Relaxed structures from a DFT study of interstitial N in Si3N4 (P63/m)

They can include metastable forms, forms that only their symmetry keeps from distorting, and reference structures, such as a clean host or a free molecule. Many lattices were held, and may come from another functional. Learned potentials proposed many of the starting structures, and made any amorphous part.

A supercell with the defect (97 N and 72 Si atoms, charge -3), relaxed in r2SCAN:
169
Lattice="0 -13.173 0 11.4082 -6.5865 0 -3.8027 6.5865 11.6245" pbc="T T T"
N 8.621 -15.358 0.732
Si 5.392 -14.683 0.721
Si 10.02 -14.334 0.721
N 5.204 -12.959 0.732
N 8.991 -11.2 0.732
N 1.4 -11.141 0.732
Si -0.213 -10.495 0.69
Si 7.404 -10.5 0.721
N 4.829 -8.743 0.737
Si 1.587 -8.124 0.72
Si 9.195 -8.11 0.69
Si 6.242 -7.736 0.72
N 1.42 -6.397 0.737
N 8.948 -6.39 0.732
N 5.158 -4.618 0.737
Si 3.579 -3.899 0.72
N 1.059 -2.228 0.732
Si 2.426 -1.154 0.69
N -0.01 -8.783 0.752
N 7.611 -8.79 0.752
N 3.806 -2.186 0.752
N 10.394 -17.597 2.165
Si 7.812 -15.848 2.177
N 6.232 -15.136 2.185
N 2.38 -13.375 2.165
N 9.993 -13.381 2.185
Si 5.185 -12.014 2.177
Si 9.819 -11.656 2.177
Si 2.208 -11.646 2.176
N 3.804 -10.973 2.19
N 6.592 -11.002 2.185
Si 4.016 -9.253 2.178
N 2.429 -8.555 2.187
N 10.043 -8.546 2.165
N 6.195 -6.791 2.187
Si 1.386 -5.437 2.178
Si 8.982 -5.437 2.176
Si 6.006 -5.068 2.177
N 0.003 -4.394 2.19
N 2.784 -4.413 2.187
N 7.601 -4.392 2.19
Si 0.218 -2.675 2.176
N 8.624 -15.349 3.631
Si 5.398 -14.691 3.641
Si 10.024 -14.325 3.641
N 5.21 -12.966 3.631
N 1.372 -11.201 3.631
N 8.982 -11.202 3.631
Si -0.217 -10.502 3.621
Si 7.394 -10.502 3.641
N -0.004 -8.783 3.632
N 4.823 -8.763 3.637
N 7.607 -8.785 3.632
Si 1.59 -8.108 3.635
Si 9.203 -8.11 3.621
Si 6.226 -7.742 3.635
N 1.407 -6.382 3.637
N 9.014 -6.384 3.631
N 5.178 -4.614 3.637
Si 3.592 -3.91 3.635
N 1.021 -2.173 3.631
N 3.804 -2.192 3.632
Si 2.422 -1.148 3.621
Si 5.18 -12.022 5.088
Si 2.203 -11.653 5.088
N 3.798 -10.977 5.077
N 6.593 -11.011 5.097
Si 4.01 -9.261 5.09
N 2.428 -8.55 5.087
N -1.424 -6.79 5.097
N 6.191 -6.794 5.087
Si 1.382 -5.428 5.09
Si 8.991 -5.438 5.088
Si -1.593 -5.061 5.088
Si 6.016 -5.069 5.09
N 0.002 -4.386 5.077
N 2.789 -4.415 5.087
N 7.608 -4.395 5.077
Si 0.214 -2.667 5.088
Si 7.822 -2.676 5.088
N -1.372 -1.97 5.075
N 6.239 -1.958 5.097
N 2.393 -0.203 5.075
N -1.02 2.174 5.075
N 8.664 -15.401 6.531
N 5.146 -12.976 6.531
N 1.355 -11.205 6.528
N 9.006 -11.141 6.531
Si -0.224 -10.485 6.543
N 0.004 -8.773 6.513
N 4.819 -8.773 6.536
N 7.595 -8.783 6.512
Si 1.589 -8.097 6.55
Si 9.192 -8.124 6.543
Si 6.218 -7.748 6.55
N 1.401 -6.373 6.536
N 9.026 -6.397 6.528
N 5.188 -4.613 6.536
Si 3.601 -3.914 6.549
N 1.027 -2.157 6.528
N 3.809 -2.203 6.512
Si 2.44 -1.149 6.543
Si 7.393 -10.494 6.573
Si -1.377 -7.741 6.573
Si 5.392 -1.523 6.573
Si 5.088 -11.982 7.962
N 6.565 -11.072 7.961
N 3.742 -10.937 7.968
Si 3.987 -9.225 8.004
N 2.426 -8.51 7.99
N 6.157 -6.816 7.99
N -1.463 -6.736 7.961
Si 1.425 -5.426 8.004
Si 5.996 -5.107 8.004
Si -1.513 -5.002 7.962
N 7.601 -4.464 7.968
N 0.065 -4.358 7.968
N 2.825 -4.433 7.99
Si 7.833 -2.775 7.962
Si 0.223 -2.631 7.999
N -1.373 -1.977 7.979
N 6.306 -1.951 7.961
N 2.399 -0.2 7.979
Si -2.391 1.123 7.999
Si 2.168 1.51 7.999
N -1.026 2.177 7.979
N 7.605 -13.172 9.444
Si 7.419 -11.441 9.444
N 0.008 -8.786 9.445
N 4.795 -8.755 9.447
N 7.605 -8.773 9.445
Si 1.503 -8.109 9.447
Si 6.271 -7.816 9.447
Si -2.21 -7.291 9.444
N 1.428 -6.361 9.446
N 5.185 -4.642 9.446
N -2.282 -4.54 9.444
Si 3.633 -3.833 9.447
N 3.795 -2.2 9.445
N 0.994 -2.111 9.445
Si -2.279 -1.574 9.444
Si 2.503 -1.186 9.444
Si 6.199 -1.027 9.444
N -2.327 0.195 9.444
N 5.073 0.294 9.444
N 1.332 1.918 9.444
Si -0.224 2.761 9.444
N -2.791 4.247 9.444
Si 5.088 -11.982 10.925
N 6.565 -11.072 10.926
N 3.742 -10.937 10.923
Si 3.987 -9.225 10.889
N 2.426 -8.51 10.904
N 6.157 -6.817 10.904
N -1.463 -6.735 10.926
Si 1.426 -5.426 10.889
Si 5.996 -5.108 10.889
Si -1.513 -5.002 10.926
N 7.601 -4.464 10.923
N 0.066 -4.358 10.923
N 2.825 -4.432 10.904
Si 7.833 -2.775 10.926
Si 0.223 -2.631 10.89
N -1.373 -1.977 10.908
N 6.306 -1.951 10.926
N 2.398 -0.2 10.908
Si -2.391 1.122 10.889
Si 2.168 1.51 10.889
N -1.025 2.176 10.908
